Relaxed structures: I4/mmm ZrAl3(101) on R-3m RbTbS2(10-14)

2 cells of ZrAl3(101) on 2 of RbTbS2(10-14), with [010] along [1-210]; the film is strained by +1.7% and +1.4% in the plane and −0.8% along its normal. The learned potential PET-MAD placed the film on the substrate, for up to three pairs of terminations. DFT then relaxed up to 6 Å on each side of the interface, with the rest of the substrate held and the rest of the film rigid, and the same atoms of each slab alone.

The interface (36 Al, 14 Rb, 28 S, 14 Tb and 12 Zr atoms), relaxed in r2SCAN+rVV10:
104
Lattice="4.062 0 0 0 17.8783 0 0 0 44.8" pbc="T T F"
S 2.033 0.492 6.75
Rb 0.005 6.745 6.71
S 2.033 9.431 6.75
Rb 0.005 15.684 6.71
Tb 4.061 2.213 7.183
S 2.032 4.123 7.174
Tb 4.061 11.152 7.183
S 2.032 13.062 7.174
S 0 2.313 9.82
S 0 11.252 9.82
Tb 2.03 4.22 9.93
Rb 2.033 8.614 9.924
Tb 2.03 13.159 9.93
Rb 2.033 17.553 9.924
S 4.061 6.056 10.146
S 4.061 14.996 10.146
S 2.031 4.152 12.71
S 2.031 13.091 12.71
Rb 0 1.556 12.933
Tb 0 6.026 12.933
Rb 0 10.495 12.933
Tb 0 14.965 12.933
S 2.031 7.899 13.155
S 2.031 16.839 13.155
S 0 5.998 15.705
S 0 14.937 15.705
Rb 2.031 3.402 15.927
Tb 2.031 7.872 15.927
Rb 2.031 12.341 15.927
Tb 2.031 16.811 15.927
S 0 0.806 16.15
S 0 9.745 16.15
S 2.031 7.844 18.699
S 2.031 16.783 18.699
Tb 0 0.778 18.922
Rb 0 5.248 18.922
Tb 0 9.717 18.922
Rb 0 14.187 18.922
S 2.031 2.652 19.144
S 2.031 11.591 19.144
S 3.974 0.753 21.694
S 0.093 9.692 21.693
Tb 1.9 2.622 21.879
Tb 2.168 11.561 21.879
Rb 1.992 7.106 21.962
Rb 2.074 16.047 21.964
S 3.907 4.495 22.116
S 0.161 13.435 22.115
S 1.69 2.546 24.647
S 2.385 11.486 24.647
Tb 3.668 4.521 24.873
Tb 0.405 13.461 24.872
Rb 3.955 0.018 24.992
Rb 0.128 8.961 24.992
S 1.615 6.284 25.164
S 2.46 15.224 25.164
Al 1.225 2.573 27.016
Al 2.854 11.512 27.016
Zr 1.185 6.012 27.841
Zr 2.894 14.951 27.841
Al 3.235 3.965 27.859
Al 0.844 12.905 27.858
Al 3.098 8.103 28.369
Al 0.982 17.042 28.369
Zr 3.108 1.236 28.871
Zr 0.971 10.176 28.871
Al 1.105 3.422 29.619
Al 2.975 12.362 29.619
Al 3.129 5.695 29.908
Al 0.951 14.634 29.908
Al 1.058 7.686 30.286
Al 3.022 16.625 30.286
Al 1.042 0.809 30.813
Al 3.037 9.748 30.813
Al 3.1 2.973 31.379
Al 0.98 11.912 31.379
Zr 1.054 5.249 31.858
Zr 3.027 14.188 31.858
Al 3.071 7.251 32.296
Al 1.009 16.19 32.296
Zr 3.055 0.288 32.773
Zr 1.024 9.227 32.773
Al 1.025 2.524 33.274
Al 3.055 11.463 33.274
Al 3.058 4.66 33.745
Al 1.026 13.599 33.745
Al 1.024 6.778 34.282
Al 3.055 15.717 34.282
Al 3.054 8.849 34.768
Al 1.023 17.788 34.768
Al 3.055 2.073 35.176
Al 1.024 11.012 35.176
Zr 1.024 4.273 35.629
Zr 3.055 13.212 35.629
Al 3.054 6.301 36.293
Al 1.023 15.24 36.293
Zr 1.022 8.331 36.702
Zr 3.053 17.27 36.702
Al 1.025 1.639 37.036
Al 3.056 10.578 37.036
Al 3.053 3.618 37.548
Al 1.022 12.557 37.548
Al 1.028 5.72 38.121
Al 3.058 14.659 38.121

The strained slab of I4/mmm ZrAl3(101) alone (36 Al and 12 Zr atoms), relaxed in r2SCAN+rVV10:
48
Lattice="4.062 0 0 0 17.8783 0 0 0 25.6" pbc="T T F"
Al 1.027 2.516 7.322
Al 3.058 11.455 7.322
Al 3.058 4.034 7.789
Al 1.027 12.973 7.789
Zr 1.027 6.036 8.201
Zr 3.058 14.975 8.201
Al 3.058 8.085 8.525
Al 1.027 17.025 8.525
Zr 3.058 1.225 9.037
Zr 1.027 10.164 9.037
Al 1.027 3.44 9.772
Al 3.058 12.379 9.772
Al 3.058 5.633 10.107
Al 1.027 14.572 10.107
Al 1.027 7.696 10.506
Al 3.058 16.635 10.506
Al 1.027 0.832 10.999
Al 3.058 9.771 10.999
Al 3.058 2.949 11.558
Al 1.027 11.888 11.558
Zr 1.028 5.232 12.041
Zr 3.058 14.171 12.041
Al 3.058 7.234 12.491
Al 1.027 16.174 12.491
Zr 3.057 0.274 12.959
Zr 1.026 9.213 12.959
Al 1.027 2.51 13.459
Al 3.058 11.449 13.459
Al 3.06 4.646 13.931
Al 1.029 13.585 13.931
Al 1.027 6.764 14.467
Al 3.058 15.703 14.467
Al 3.056 8.835 14.953
Al 1.025 17.774 14.953
Al 3.057 2.059 15.362
Al 1.026 10.998 15.362
Zr 1.027 4.259 15.814
Zr 3.058 13.198 15.814
Al 3.057 6.287 16.478
Al 1.026 15.226 16.478
Zr 1.025 8.317 16.888
Zr 3.056 17.256 16.888
Al 1.028 1.625 17.222
Al 3.058 10.564 17.222
Al 3.055 3.604 17.734
Al 1.024 12.543 17.734
Al 1.03 5.706 18.307
Al 3.061 14.645 18.307

The interface (36 Al, 14 Rb, 28 S, 14 Tb and 12 Zr atoms), relaxed in r2SCAN+rVV10:
104
Lattice="4.062 0 0 0 17.8783 0 0 0 44.8" pbc="T T F"
Rb 0.005 6.745 6.821
Rb 0.005 15.684 6.821
S 2.033 0.492 6.861
S 2.033 9.431 6.861
Tb 4.061 2.213 7.293
S 2.032 4.123 7.284
Tb 4.061 11.152 7.293
S 2.032 13.062 7.284
S 0 2.313 9.931
S 0 11.252 9.931
Tb 2.03 4.22 10.041
Rb 2.033 8.614 10.035
Tb 2.03 13.159 10.041
Rb 2.033 17.553 10.035
S 4.061 6.056 10.256
S 4.061 14.996 10.256
S 2.031 4.152 12.821
S 2.031 13.091 12.821
Rb 0 1.556 13.043
Tb 0 6.026 13.043
Rb 0 10.495 13.043
Tb 0 14.965 13.043
S 2.031 7.899 13.266
S 2.031 16.839 13.266
S 0 5.998 15.815
S 0 14.937 15.815
Rb 2.031 3.402 16.038
Tb 2.031 7.872 16.038
Rb 2.031 12.341 16.038
Tb 2.031 16.811 16.038
S 0 0.806 16.26
S 0 9.745 16.26
S 2.031 7.844 18.81
S 2.031 16.783 18.81
Tb 0 0.778 19.032
Rb 0 5.248 19.032
Tb 0 9.717 19.032
Rb 0 14.187 19.032
S 2.031 2.652 19.255
S 2.031 11.591 19.255
S 0.165 0.763 21.775
S 3.899 9.703 21.775
Tb 2.256 2.645 22.035
Rb 2.232 7.005 21.963
Tb 1.808 11.584 22.035
Rb 1.831 15.944 21.962
S 0.276 4.513 22.268
S 3.789 13.453 22.268
Rb 0.7 8.544 24.599
Rb 3.373 17.483 24.6
S 2.633 2.61 24.8
S 1.436 11.55 24.8
Tb 0.61 4.452 25.075
Tb 3.459 13.391 25.075
S 2.704 6.281 25.429
S 1.367 15.22 25.429
Al 1.021 -0.002 27.377
Zr 2.951 2.09 27.385
Al 3.051 8.938 27.376
Zr 1.121 11.029 27.385
Al 0.927 4.062 28.021
Al 3.145 13.001 28.021
Zr 2.97 6.1 28.152
Zr 1.102 15.039 28.152
Al 1.01 8.312 28.909
Al 3.062 17.251 28.909
Al 0.969 1.697 29.411
Al 3.103 10.636 29.411
Al 2.991 3.701 29.794
Al 1.08 12.64 29.794
Al 0.975 5.819 30.232
Al 3.097 14.758 30.232
Al 3.041 7.9 30.773
Al 1.032 16.839 30.773
Zr 3.032 1.206 31.315
Zr 1.041 10.146 31.315
Al 0.996 3.231 31.766
Al 3.075 12.17 31.766
Zr 3.029 5.237 32.18
Zr 1.041 14.176 32.18
Al 1.022 7.453 32.717
Al 3.053 16.392 32.717
Al 1.022 0.612 33.181
Al 3.053 9.552 33.181
Al 3.05 2.764 33.695
Al 1.019 11.703 33.695
Al 1.019 4.87 34.197
Al 3.049 13.809 34.197
Al 3.05 7 34.654
Al 1.019 15.939 34.654
Zr 3.051 0.284 35.114
Zr 1.02 9.223 35.114
Al 1.018 2.275 35.611
Al 3.049 11.214 35.611
Zr 3.05 4.306 36.112
Zr 1.019 13.245 36.112
Al 1.02 6.576 36.493
Al 3.051 15.515 36.493
Al 3.048 8.644 37.059
Al 1.017 17.583 37.059
Al 3.051 1.736 37.62
Al 1.02 10.675 37.62
Al 1.019 3.506 38.03
Al 3.05 12.445 38.03

The strained slab of I4/mmm ZrAl3(101) alone (36 Al and 12 Zr atoms), relaxed in r2SCAN+rVV10:
48
Lattice="4.062 0 0 0 17.8783 0 0 0 24" pbc="T T F"
Al 3.053 8.921 6.566
Al 1.022 17.86 6.566
Zr 3.052 2.046 6.84
Zr 1.021 10.986 6.84
Al 1.021 4.114 7.181
Al 3.052 13.053 7.181
Zr 3.052 6.141 7.673
Zr 1.021 15.081 7.673
Al 1.022 8.354 8.267
Al 3.053 17.293 8.267
Al 1.022 1.631 8.745
Al 3.053 10.57 8.745
Al 3.052 3.713 9.129
Al 1.022 12.652 9.129
Al 1.021 5.816 9.617
Al 3.052 14.755 9.617
Al 3.053 7.922 10.142
Al 1.022 16.861 10.142
Zr 3.053 1.248 10.687
Zr 1.022 10.188 10.687
Al 1.021 3.247 11.13
Al 3.052 12.186 11.13
Zr 3.052 5.245 11.545
Zr 1.021 14.184 11.545
Al 1.023 7.474 12.086
Al 3.054 16.413 12.086
Al 1.023 0.633 12.55
Al 3.054 9.572 12.55
Al 3.051 2.785 13.064
Al 1.02 11.724 13.064
Al 1.02 4.891 13.566
Al 3.05 13.83 13.566
Al 3.051 7.021 14.023
Al 1.02 15.96 14.023
Zr 3.052 0.305 14.483
Zr 1.021 9.244 14.483
Al 1.019 2.296 14.979
Al 3.05 11.235 14.979
Zr 3.051 4.327 15.48
Zr 1.02 13.266 15.48
Al 1.021 6.597 15.862
Al 3.052 15.536 15.862
Al 3.049 8.665 16.428
Al 1.018 17.604 16.428
Al 3.052 1.757 16.989
Al 1.021 10.696 16.989
Al 1.02 3.527 17.399
Al 3.051 12.466 17.399

The interface (36 Al, 14 Rb, 28 S, 14 Tb and 12 Zr atoms), relaxed in r2SCAN+rVV10:
104
Lattice="4.062 0 0 0 17.8783 0 0 0 44.8" pbc="T T F"
S 2.033 0.492 6.904
Rb 0.005 6.745 6.864
S 2.033 9.431 6.904
Rb 0.005 15.684 6.864
Tb 4.061 2.213 7.337
S 2.032 4.123 7.327
Tb 4.061 11.152 7.337
S 2.032 13.062 7.327
S 0 2.313 9.974
S 0 11.252 9.974
Tb 2.03 4.22 10.084
Rb 2.033 8.614 10.078
Tb 2.03 13.159 10.084
Rb 2.033 17.553 10.078
S 4.061 6.056 10.3
S 4.061 14.996 10.3
S 2.031 4.152 12.864
S 2.031 13.091 12.864
Rb 0 1.556 13.086
Tb 0 6.026 13.086
Rb 0 10.495 13.086
Tb 0 14.965 13.086
S 2.031 7.899 13.309
S 2.031 16.839 13.309
S 0 5.998 15.858
S 0 14.937 15.858
Rb 2.031 3.402 16.081
Tb 2.031 7.872 16.081
Rb 2.031 12.341 16.081
Tb 2.031 16.811 16.081
S 0 0.806 16.304
S 0 9.745 16.304
S 2.031 7.844 18.853
S 2.031 16.783 18.853
Tb 0 0.778 19.076
Rb 0 5.248 19.076
Tb 0 9.717 19.076
Rb 0 14.187 19.076
S 2.031 2.652 19.298
S 2.031 11.591 19.298
S 3.956 0.735 21.822
S 0.107 9.674 21.822
Tb 1.878 2.619 22.04
Tb 2.186 11.558 22.04
Rb 1.916 7.029 22.074
Rb 2.148 15.968 22.072
S 3.863 4.48 22.317
S 0.201 13.419 22.317
S 1.621 2.484 24.783
Rb 3.645 8.579 24.843
S 2.444 11.424 24.784
Rb 0.419 17.519 24.843
Tb 3.557 4.435 25.124
Tb 0.509 13.375 25.122
S 1.515 6.142 25.407
S 2.551 15.082 25.407
Al 1.207 2.731 27.054
Al 2.861 11.671 27.054
Al 3.074 0.696 27.725
Al 0.995 9.634 27.724
Zr 1.157 5.601 28.169
Al 3.077 7.839 28.198
Zr 2.912 14.541 28.17
Al 0.993 16.779 28.198
Al 3.172 3.535 28.684
Al 0.897 12.475 28.685
Zr 1.067 1.522 29.522
Zr 3.003 10.461 29.521
Al 1.034 8.244 30.023
Al 3.035 17.183 30.023
Al 3.106 6.026 30.273
Al 0.964 14.965 30.273
Al 1.067 4.06 30.75
Al 3.002 12.999 30.75
Al 3.073 1.923 31.363
Al 0.996 10.862 31.363
Al 3.048 8.661 31.868
Al 1.022 17.6 31.868
Zr 1.031 6.459 32.335
Zr 3.04 15.398 32.335
Al 3.051 4.484 32.782
Al 1.02 13.423 32.782
Zr 1.019 2.479 33.212
Zr 3.05 11.418 33.212
Al 3.05 0.208 33.717
Al 1.019 9.148 33.717
Al 3.051 7.013 34.301
Al 1.02 15.952 34.301
Al 1.019 4.966 34.765
Al 3.05 13.905 34.765
Al 3.049 2.924 35.125
Al 1.018 11.863 35.125
Al 1.017 0.698 35.498
Al 3.048 9.638 35.498
Zr 1.02 7.421 36.273
Zr 3.051 16.361 36.273
Al 3.049 5.334 36.825
Al 1.018 14.273 36.825
Zr 1.017 3.302 37.033
Zr 3.048 12.241 37.033
Al 3.049 1.307 37.371
Al 1.018 10.246 37.371
Al 3.047 8.767 37.992
Al 1.016 17.706 37.992

The strained slab of I4/mmm ZrAl3(101) alone (36 Al and 12 Zr atoms), relaxed in r2SCAN+rVV10:
48
Lattice="4.062 0 0 0 17.8783 0 0 0 25.6" pbc="T T F"
Al 1.024 2.854 7.292
Al 3.054 11.794 7.294
Al 3.053 0.793 7.835
Al 1.022 9.729 7.836
Al 3.053 7.768 8.326
Al 1.022 16.708 8.326
Zr 1.023 5.504 8.672
Zr 3.053 14.443 8.672
Al 3.054 3.472 9.119
Al 1.022 12.411 9.12
Zr 1.022 1.475 9.792
Zr 3.053 10.414 9.792
Al 1.022 8.212 10.208
Al 3.053 17.151 10.207
Al 3.054 6.051 10.616
Al 1.022 14.991 10.616
Al 1.023 3.995 11.107
Al 3.053 12.934 11.108
Al 3.053 1.863 11.655
Al 1.022 10.802 11.655
Al 1.022 17.576 12.15
Al 3.053 8.637 12.15
Zr 1.023 6.428 12.646
Zr 3.054 15.368 12.646
Al 3.055 4.443 13.1
Al 1.024 13.382 13.1
Zr 1.022 2.438 13.53
Zr 3.053 11.377 13.53
Al 3.054 0.167 14.035
Al 1.023 9.106 14.035
Al 3.055 6.971 14.619
Al 1.024 15.91 14.619
Al 1.023 4.924 15.082
Al 3.054 13.863 15.082
Al 3.052 2.882 15.443
Al 1.021 11.821 15.443
Al 1.021 0.657 15.815
Al 3.052 9.596 15.815
Zr 1.023 7.38 16.59
Zr 3.054 16.319 16.59
Al 3.052 5.293 17.142
Al 1.021 14.232 17.142
Zr 1.021 3.26 17.35
Zr 3.052 12.2 17.35
Al 3.053 1.266 17.689
Al 1.022 10.205 17.689
Al 3.051 8.725 18.31
Al 1.02 17.664 18.31
